Relaxed structures from a DFT study of interstitial Si in Si3N4 (P63/m)

They can include metastable forms, forms that only their symmetry keeps from distorting, and reference structures, such as a clean host or a free molecule. Many lattices were held, and may come from another functional. Learned potentials proposed many of the starting structures, and made any amorphous part.

A supercell with the defect (96 N and 73 Si atoms, charge -2), relaxed in r2SCAN:
169
Lattice="0 -13.173 0 11.4082 -6.5865 0 -3.8027 6.5865 11.6245" pbc="T T T"
N 8.616 -15.349 0.719
Si 5.387 -14.69 0.724
Si 10.02 -14.329 0.728
N 5.197 -12.967 0.715
N 1.362 -11.218 0.746
N 8.974 -11.198 0.718
Si -0.219 -10.505 0.742
Si 7.385 -10.501 0.714
N 4.799 -8.754 0.724
N 7.591 -8.784 0.693
Si 9.186 -8.113 0.701
Si 6.209 -7.744 0.717
N 1.398 -6.375 0.739
N 9.003 -6.387 0.728
N 5.181 -4.61 0.719
Si 3.592 -3.917 0.726
N 1.011 -2.17 0.739
N 3.8 -2.202 0.729
Si 2.42 -1.159 0.737
N -0.014 -8.787 0.758
Si 1.574 -8.102 0.758
N 9.997 -8.572 2.141
N 10.391 -17.594 2.199
Si 7.825 -15.85 2.179
N 6.238 -15.143 2.172
N 2.417 -13.382 2.184
N 10.006 -13.378 2.172
Si 5.173 -12.022 2.17
Si 2.206 -11.666 2.193
Si 9.804 -11.653 2.177
N 3.792 -10.976 2.184
N 6.57 -11.008 2.155
Si 3.993 -9.257 2.177
N 2.413 -8.546 2.202
N 6.171 -6.783 2.165
Si 8.994 -5.451 2.193
Si 1.367 -5.415 2.191
Si 6.02 -5.062 2.172
N -0.013 -4.376 2.183
N 2.79 -4.419 2.18
N 7.616 -4.396 2.18
Si 0.19 -2.652 2.207
N 7.507 -8.796 3.534
N 8.649 -15.353 3.622
Si 5.408 -14.694 3.632
Si 10.039 -14.307 3.641
N 5.231 -12.968 3.623
N 8.934 -11.26 3.605
Si -0.206 -10.496 3.65
Si 7.374 -10.514 3.617
N 0.006 -8.776 3.646
N 4.775 -8.74 3.63
Si 9.104 -8.171 3.582
Si 6.177 -7.736 3.616
N 1.389 -6.353 3.646
N 9.019 -6.419 3.633
N 5.2 -4.609 3.628
Si 3.605 -3.92 3.636
N 3.817 -2.205 3.627
N 0.994 -2.12 3.635
Si 2.43 -1.16 3.647
N 1.374 -11.22 3.651
Si 1.588 -8.075 3.654
N 9.76 -8.907 4.928
Si 5.189 -12.015 5.08
Si 2.237 -11.655 5.097
N 3.818 -10.96 5.084
N 6.58 -10.992 5.079
Si 4.005 -9.242 5.094
N 2.428 -8.525 5.097
N -1.393 -6.755 5.08
N 6.195 -6.798 5.076
Si 9.009 -5.478 5.095
Si 1.355 -5.365 5.097
Si 6.034 -5.074 5.084
Si -1.58 -4.993 5.08
N 2.826 -4.436 5.082
N 7.635 -4.41 5.087
N 0.005 -4.306 5.099
Si 7.861 -2.692 5.081
Si 0.113 -2.478 5.15
N 6.29 -1.96 5.065
N 2.568 -0.192 5.081
N -1.026 2.194 5.098
N 8.651 -15.342 6.538
N 5.26 -12.961 6.537
N 8.951 -11.246 6.543
N 1.44 -11.103 6.541
Si -0.193 -10.48 6.543
Si 7.395 -10.494 6.54
N 0.001 -8.758 6.543
N 7.604 -8.795 6.54
N 4.819 -8.741 6.539
Si 1.586 -8.066 6.543
Si 6.259 -7.755 6.537
Si -1.37 -7.695 6.541
N 9.006 -6.443 6.543
N 1.392 -6.345 6.539
N 5.207 -4.624 6.536
Si 3.616 -3.906 6.535
N 1.334 -2.359 6.542
N 3.938 -2.209 6.534
Si -2.084 -1.669 6.542
Si 5.489 -1.509 6.533
Si 2.575 -1.168 6.54
Si 0.038 -0.563 6.541
Si 0.113 -2.481 7.933
Si 5.19 -12.016 7.994
N 3.819 -10.96 7.996
N 6.58 -10.992 8
Si 4.005 -9.243 7.982
N 2.428 -8.525 7.99
N -1.392 -6.756 8.004
N 6.196 -6.797 7.997
Si 1.356 -5.367 7.982
Si 6.035 -5.073 7.988
Si -1.579 -4.994 8.005
N 2.825 -4.438 7.988
N 7.636 -4.41 7.993
N 0.005 -4.308 7.987
Si 7.862 -2.691 7.996
N 6.291 -1.959 8
N 2.567 -0.191 7.999
Si -2.398 1.109 7.99
Si 2.238 1.518 7.984
N -1.025 2.194 7.99
N -1.648 -2.32 8.157
N 0.009 -8.778 9.445
N 4.776 -8.738 9.446
Si 1.591 -8.077 9.437
Si -1.368 -7.723 9.443
N 1.389 -6.356 9.432
N 5.199 -4.609 9.441
Si 3.603 -3.921 9.433
N 3.815 -2.205 9.438
N 0.991 -2.121 9.449
Si 5.407 -1.522 9.43
Si 2.427 -1.16 9.432
N 5.23 0.204 9.45
N 1.377 1.956 9.433
Si -0.205 2.677 9.438
Si 7.375 -10.513 9.462
N 7.506 -8.796 9.544
Si 6.179 -7.734 9.456
N -2.475 -4.676 9.48
Si -2.305 -1.583 9.502
N -2.387 0.17 9.454
N -2.757 4.406 9.456
Si 5.175 -12.024 10.903
N 3.795 -10.976 10.896
N 6.57 -11.008 10.924
Si 3.996 -9.259 10.895
N 2.417 -8.545 10.895
N -1.396 -6.797 10.913
N 6.175 -6.781 10.907
Si 1.363 -5.419 10.887
Si -1.606 -5.074 10.91
Si 6.019 -5.057 10.899
N -0.017 -4.379 10.904
N 2.783 -4.42 10.884
N 7.616 -4.393 10.899
Si 0.185 -2.653 10.877
Si 7.826 -2.673 10.903
N -1.416 -1.984 10.945
N 6.238 -1.973 10.884
N 2.406 -0.205 10.895
Si -2.415 1.141 10.895
Si 2.208 1.511 10.889
N -1.011 2.166 10.894
